Relaxed structures: Fm-3m Au(100) on P63/mmc Ti3Al(0001)

10 cells of Au(100) on 3 of Ti3Al(0001), with [01-1] along [11-20]; the film is strained by +2.6% and −1.3% in the plane and −1.3% along its normal. The learned potential PET-MAD placed the film on the substrate, for up to three pairs of terminations. DFT then relaxed up to 6 Å on each side of the interface, with the rest of the substrate held and the rest of the film rigid, and the same atoms of each slab alone.

The interface (Al15Au60Ti45), relaxed in r2SCAN+rVV10:
120
Lattice="5.7405 0 0 -2.8702 14.9142 0 0 0 35.84" pbc="T T F"
Al -0.004 3.312 7.044
Al 2.866 8.283 7.044
Al -0.004 13.255 7.044
Ti 4.214 0.877 7.143
Ti 2.867 3.208 7.147
Ti 1.344 5.848 7.143
Ti -0.003 8.179 7.147
Ti -1.526 10.82 7.143
Ti 2.867 13.15 7.147
Ti 1.517 0.874 7.15
Ti 4.387 5.845 7.15
Ti 1.517 10.817 7.15
Ti 0.002 1.684 9.373
Al 2.871 1.658 9.429
Ti 1.416 4.131 9.372
Ti 4.327 4.133 9.374
Al 0.001 6.63 9.429
Ti 2.872 6.656 9.373
Ti -1.455 9.102 9.372
Ti 1.457 9.104 9.374
Ti 0.002 11.627 9.373
Al 2.871 11.601 9.429
Ti -1.413 14.076 9.374
Ti 1.416 14.074 9.372
Ti 1.465 0.846 11.714
Ti 4.276 0.846 11.714
Al 0 3.314 11.714
Ti 2.87 3.28 11.714
Ti 1.405 5.817 11.714
Ti 4.335 5.817 11.714
Ti 0 8.251 11.714
Al 2.87 8.286 11.714
Ti -1.465 10.789 11.714
Ti 1.465 10.789 11.714
Ti 2.87 13.223 11.714
Al 0 13.257 11.714
Al 2.87 1.66 14.037
Ti 4.344 4.149 14.041
Ti 1.395 4.151 14.043
Al -0.002 6.628 13.97
Ti 2.869 6.654 14.039
Ti -1.476 9.121 13.993
Ti 1.474 9.121 13.992
Al 2.871 11.609 14.046
Ti 0 1.703 14.077
Ti 0.002 11.617 14.07
Ti -1.418 14.068 14.1
Ti 1.421 14.067 14.099
Ti -0.002 8.275 16.133
Ti 2.867 3.406 16.221
Al 2.87 8.284 16.213
Ti 1.471 0.871 16.325
Ti 4.27 0.872 16.323
Al -0.002 3.383 16.313
Ti 1.387 5.912 16.283
Ti 4.346 5.907 16.282
Ti -1.457 10.733 16.328
Ti 1.461 10.736 16.328
Al 0.003 13.255 16.337
Ti 2.872 13.183 16.367
Au -1.443 8.621 18.303
Au 1.44 8.616 18.301
Au 1.425 2.693 18.359
Au 4.306 2.697 18.354
Au 2.864 5.404 18.503
Au -0.003 11.67 18.462
Au -0.001 14.731 18.48
Au 2.87 14.783 18.515
Au -0.007 5.699 18.593
Au 2.867 11.603 18.58
Au 1.439 7.133 20.64
Au 4.279 7.131 20.638
Au -1.434 10.163 20.618
Au 1.409 10.163 20.614
Au -1.437 13.152 20.592
Au 1.428 13.153 20.592
Au 1.442 1.178 20.683
Au 4.294 1.18 20.681
Au 1.418 4.192 20.717
Au 4.307 4.191 20.716
Au -0.011 8.67 22.634
Au 2.859 8.677 22.618
Au -0.008 11.643 22.645
Au 2.861 11.647 22.647
Au -0.007 2.666 22.666
Au 2.865 2.682 22.675
Au -0.009 5.702 22.7
Au 2.861 5.69 22.701
Au -0.006 14.59 22.671
Au 2.864 14.584 22.67
Au 1.426 1.197 24.676
Au 4.297 1.197 24.676
Au 1.426 4.18 24.676
Au 4.297 4.18 24.676
Au 1.426 7.163 24.676
Au 4.297 7.163 24.676
Au -1.444 10.146 24.676
Au 1.426 10.146 24.676
Au -1.444 13.129 24.676
Au 1.426 13.129 24.676
Au -0.012 2.682 26.719
Au 2.858 2.682 26.719
Au -0.012 5.664 26.719
Au 2.858 5.664 26.719
Au -0.012 8.647 26.719
Au 2.858 8.647 26.719
Au -0.012 11.63 26.719
Au 2.858 11.63 26.719
Au -0.012 14.613 26.719
Au 2.858 14.613 26.719
Au 1.425 1.191 28.73
Au 4.296 1.191 28.73
Au 1.425 4.174 28.73
Au 4.296 4.174 28.73
Au 1.425 7.157 28.73
Au 4.296 7.157 28.73
Au -1.445 10.14 28.73
Au 1.425 10.14 28.73
Au -1.445 13.123 28.73
Au 1.425 13.123 28.73

The strained slab of Fm-3m Au(100) alone (Au60), relaxed in r2SCAN+rVV10:
60
Lattice="5.7405 0 0 -2.8702 14.9142 0 0 0 24" pbc="T T F"
Au -0.007 2.7 6.987
Au 2.863 2.698 6.987
Au -0.007 5.677 6.986
Au 2.863 5.679 6.986
Au -0.006 8.661 6.986
Au 2.864 8.66 6.985
Au -0.007 11.646 6.986
Au 2.863 11.641 6.986
Au -0.007 14.624 6.987
Au 2.863 14.623 6.987
Au 1.426 1.204 8.974
Au 4.296 1.204 8.974
Au 1.426 4.188 8.979
Au 4.295 4.187 8.979
Au 1.426 7.169 8.976
Au 4.297 7.169 8.976
Au -1.444 10.151 8.976
Au 1.426 10.151 8.976
Au -1.445 13.133 8.978
Au 1.426 13.133 8.978
Au -0.012 2.694 10.999
Au 2.858 2.694 10.999
Au -0.012 5.678 11
Au 2.858 5.678 11
Au -0.012 8.661 11
Au 2.859 8.661 10.999
Au -0.012 11.643 11
Au 2.858 11.643 11
Au -0.011 14.627 10.999
Au 2.859 14.627 10.999
Au 1.422 1.202 13.017
Au 4.292 1.202 13.017
Au 1.422 4.185 13.017
Au 4.292 4.185 13.017
Au 1.422 7.168 13.017
Au 4.292 7.168 13.017
Au -1.449 10.151 13.017
Au 1.422 10.151 13.017
Au -1.449 13.134 13.017
Au 1.422 13.134 13.017
Au -0.017 2.687 15.06
Au 2.853 2.687 15.06
Au -0.017 5.669 15.06
Au 2.853 5.669 15.06
Au -0.017 8.652 15.06
Au 2.853 8.652 15.06
Au -0.017 11.635 15.06
Au 2.853 11.635 15.06
Au -0.017 14.618 15.06
Au 2.853 14.618 15.06
Au 1.421 1.196 17.071
Au 4.291 1.196 17.071
Au 1.421 4.179 17.071
Au 4.291 4.179 17.071
Au 1.421 7.162 17.071
Au 4.291 7.162 17.071
Au -1.45 10.145 17.071
Au 1.421 10.145 17.071
Au -1.45 13.128 17.071
Au 1.421 13.128 17.071
